Relaxed structures: Mg6HfO8

In Mg6HfO8, a fraction x of the Mg atoms was replaced by Cd. Every composition used one cell of 15 atoms with 6 of these sites, and the atoms and the lattice relaxed.

Mg6HfO8 (Fm-3m), relaxed in optB88-vdW (VASP):
{"group": "Fm-3m", "cell": {"a": 8.591}, "sites": [["Hf", "4a", 0, 0, 0], ["Mg", "24d", 0, 0.25, 0.25], ["O", "8c", 0.25, 0.25, 0.25], ["O", "24e", 0, 0, 0.2394]]}

Mg6HfO8 (Fm-3m), relaxed in AM05 (SIESTA):
{"group": "Fm-3m", "cell": {"a": 8.635}, "sites": [["Hf", "4a", 0, 0, 0], ["Mg", "24d", 0, 0.25, 0.25], ["O", "8c", 0.25, 0.25, 0.25], ["O", "24e", 0, 0, 0.2377]]}

Mg5CdHfO8 (Immm), relaxed in PBEsol (our DFT code):
{"group": "Immm", "cell": {"a": 6.129, "b": 6.216, "c": 8.722}, "sites": [["Cd", "2d", 0, 0.5, 0], ["Hf", "2a", 0, 0, 0], ["Mg", "2b", 0, 0.5, 0.5], ["Mg", "8k", 0.25, 0.25, 0.25], ["O", "4i", 0, 0, 0.2368], ["O", "4j", 0, 0.5, 0.2595], ["O", "8n", 0.2473, 0.2254, 0]]}

Mg3Cd3HfO8 (C2/m), relaxed in PBEsol (our DFT code):
{"group": "C2/m", "cell": {"a": 9.012, "b": 9.025, "c": 6.325, "beta": 134.37}, "sites": [["Cd", "2d", 0, 0.5, 0.5], ["Cd", "4f", 0.25, 0.25, 0.5], ["Hf", "2a", 0, 0, 0], ["Mg", "2c", 0, 0, 0.5], ["Mg", "4e", 0.25, 0.25, 0], ["O", "4g", 0, 0.2306, 0], ["O", "4h", 0, 0.2404, 0.5], ["O", "4i", 0.2163, 0, 0.4595], ["O", "4i", 0.224, 0, 0.9847]]}

Mg3Cd3HfO8 (C2/m), relaxed in optB88-vdW (VASP):
{"group": "C2/m", "cell": {"a": 9.087, "b": 9.099, "c": 6.366, "beta": 134.23}, "sites": [["Cd", "2d", 0, 0.5, 0.5], ["Cd", "4f", 0.25, 0.25, 0.5], ["Hf", "2a", 0, 0, 0], ["Mg", "2c", 0, 0, 0.5], ["Mg", "4e", 0.25, 0.25, 0], ["O", "4g", 0, 0.2296, 0], ["O", "4h", 0, 0.2392, 0.5], ["O", "4i", 0.213, 0, 0.4566], ["O", "4i", 0.2228, 0, 0.9837]]}

Mg3Cd3HfO8 (C2/m), relaxed in AM05 (SIESTA):
{"group": "C2/m", "cell": {"a": 9.059, "b": 9.083, "c": 6.365, "beta": 134.35}, "sites": [["Cd", "2d", 0, 0.5, 0.5], ["Cd", "4f", 0.25, 0.25, 0.5], ["Hf", "2a", 0, 0, 0], ["Mg", "2c", 0, 0, 0.5], ["Mg", "4e", 0.25, 0.25, 0], ["O", "4g", 0, 0.229, 0], ["O", "4h", 0, 0.2408, 0.5], ["O", "4i", 0.2154, 0, 0.4561], ["O", "4i", 0.2227, 0, 0.985]]}

MgCd5HfO8 (Immm), relaxed in PBEsol (our DFT code):
{"group": "Immm", "cell": {"a": 6.464, "b": 6.6, "c": 9.262}, "sites": [["Cd", "2d", 0, 0.5, 0], ["Cd", "8k", 0.25, 0.25, 0.25], ["Hf", "2a", 0, 0, 0], ["Mg", "2b", 0, 0.5, 0.5], ["O", "4i", 0, 0, 0.2257], ["O", "4j", 0, 0.5, 0.2601], ["O", "8n", 0.2367, 0.2168, 0]]}

Cd6HfO8 (Fm-3m), relaxed in optB88-vdW (VASP):
{"group": "Fm-3m", "cell": {"a": 9.478}, "sites": [["Cd", "24d", 0, 0.25, 0.25], ["Hf", "4a", 0, 0, 0], ["O", "8c", 0.25, 0.25, 0.25], ["O", "24e", 0, 0, 0.2223]]}

Cd6HfO8 (Fm-3m), relaxed in AM05 (SIESTA):
{"group": "Fm-3m", "cell": {"a": 9.403}, "sites": [["Cd", "24d", 0, 0.25, 0.25], ["Hf", "4a", 0, 0, 0], ["O", "8c", 0.25, 0.25, 0.25], ["O", "24e", 0, 0, 0.2227]]}
